Relaxed crystal structures

LaBO3 (Pnma), relaxed in HSE06:
{"group": "Pnma", "cell": {"a": 5.885, "b": 5.1, "c": 8.246}, "sites": [["La", "4c", 0.2439, 0.25, 0.0847], ["B", "4c", 0.0805, 0.25, 0.7399], ["O", "4c", 0.0926, 0.25, 0.5747], ["O", "8d", 0.0852, 0.0183, 0.8239]]}

La2W2O9 (P-1), relaxed in HSE06:
{"group": "P-1", "cell": {"a": 7.019, "b": 7.366, "c": 7.293, "alpha": 70.69, "beta": 83.16, "gamma": 84.36}, "sites": [["La", "2i", 0.1209, 0.4007, 0.2743], ["La", "2i", 0.3436, 0.8485, 0.7409], ["W", "2i", 0.2256, 0.9418, 0.2684], ["W", "2i", 0.3433, 0.3573, 0.7986], ["O", "2i", 0.0101, 0.0971, 0.235], ["O", "2i", 0.1625, 0.7501, 0.4838], ["O", "2i", 0.1553, 0.3622, 0.6495], ["O", "2i", 0.1825, 0.5323, 0.9037], ["O", "2i", 0.2292, 0.8365, 0.0779], ["O", "2i", 0.316, 0.0882, 0.4175], ["O", "2i", 0.353, 0.206, 0.0574], ["O", "2i", 0.4767, 0.4697, 0.2895], ["O", "2i", 0.4827, 0.1511, 0.7315]]}

La3TaO7 (Cmcm), relaxed in HSE06:
{"group": "Cmcm", "cell": {"a": 11.143, "b": 7.6, "c": 7.774}, "sites": [["La", "4a", 0, 0, 0], ["La", "8g", 0.2278, 0.2943, 0.25], ["Ta", "4b", 0, 0.5, 0], ["O", "4c", 0, 0.4405, 0.25], ["O", "8g", 0.1305, 0.0222, 0.25], ["O", "16h", 0.1242, 0.3149, 0.5305]]}

KLaO2 (R-3m), relaxed in HSE06:
{"group": "R-3m", "cell": {"a": 3.709, "c": 18.728}, "sites": [["K", "3a", 0, 0, 0], ["La", "3b", 0, 0, 0.5], ["O", "6c", 0, 0, 0.2305]]}

La2CrO6 (C2/c), relaxed in HSE06:
{"group": "C2/c", "cell": {"a": 14.47, "b": 4.391, "c": 8.445, "beta": 107.27}, "sites": [["La", "8f", 0.1702, 0.0067, 0.0848], ["Cr", "4e", 0, 0.4556, 0.25], ["O", "8f", 0.0011, 0.2358, 0.4058], ["O", "8f", 0.0966, 0.3369, 0.7975], ["O", "8f", 0.2443, 0.4799, 0.6224]]}

LaVO4 (P21/c), relaxed in HSE06:
{"group": "P2_1/c", "cell": {"a": 6.711, "b": 7.284, "c": 8.393, "beta": 125.55}, "sites": [["La", "4e", 0.1803, 0.1549, 0.2798], ["V", "4e", 0.3119, 0.6633, 0.1986], ["O", "4e", 0.1129, 0.6578, 0.6143], ["O", "4e", 0.1784, 0.0018, 0.752], ["O", "4e", 0.3445, 0.6028, 0.0214], ["O", "4e", 0.3954, 0.2176, 0.1191]]}

LaVO4 (P21/c), relaxed in r2SCAN:
{"group": "P2_1/c", "cell": {"a": 6.724, "b": 7.29, "c": 8.4, "beta": 125.73}, "sites": [["La", "4e", 0.1756, 0.1564, 0.2781], ["V", "4e", 0.3138, 0.6649, 0.1988], ["O", "4e", 0.1116, 0.6562, 0.6141], ["O", "4e", 0.1814, 0.0016, 0.7541], ["O", "4e", 0.3424, 0.6054, 0.0181], ["O", "4e", 0.391, 0.2202, 0.1183]]}

La2Ti2O7 (Cmc21), relaxed in HSE06:
{"group": "Cmc2_1", "cell": {"a": 3.886, "b": 25.603, "c": 5.586}, "sites": [["La", "4a", 0, 0.0519, 0], ["La", "4a", 0, 0.203, 0.4169], ["Ti", "4a", 0, 0.3375, 0.4603], ["Ti", "4a", 0, 0.439, 1.0001], ["O", "4a", 0, 0.0494, 0.5344], ["O", "4a", 0, 0.1532, 1.0058], ["O", "4a", 0, 0.2809, 0.6742], ["O", "4a", 0, 0.2983, 0.1975], ["O", "4a", 0, 0.3834, 0.8144], ["O", "4a", 0, 0.4079, 0.3208], ["O", "4a", 0, 0.4887, 0.744]]}

La4Ti3O12 (R-3), relaxed in HSE06:
{"group": "R-3", "cell": {"a": 5.544, "c": 26.163}, "sites": [["La", "6c", 0, 0, 0.1343], ["La", "6c", 0, 0, 0.2875], ["Ti", "3a", 0, 0, 0], ["Ti", "6c", 0, 0, 0.4242], ["O", "18f", -0.0014, 0.4396, 0.2922], ["O", "18f", 0.0046, 0.5705, 0.878]]}

BaLa2O4 (Pnma), relaxed in HSE06:
{"group": "Pnma", "cell": {"a": 10.748, "b": 3.684, "c": 12.647}, "sites": [["Ba", "4c", 0.2484, 0.25, 0.145], ["La", "4c", 0.075, 0.25, 0.8858], ["La", "4c", 0.0812, 0.25, 0.3877], ["O", "4c", 0.0706, 0.25, 0.5768], ["O", "4c", 0.2873, 0.25, 0.8243], ["O", "4c", 0.3752, 0.25, 0.5184], ["O", "4c", 0.4894, 0.25, 0.2844]]}

LaVO4 (I41/amd), relaxed in HSE06:
{"group": "I4_1/amd", "origin": 2, "cell": {"a": 7.467, "c": 6.512}, "sites": [["La", "4a", 0, 0.75, 0.125], ["V", "4b", 0, 0.25, 0.375], ["O", "16h", 0, 0.0743, 0.2091]]}
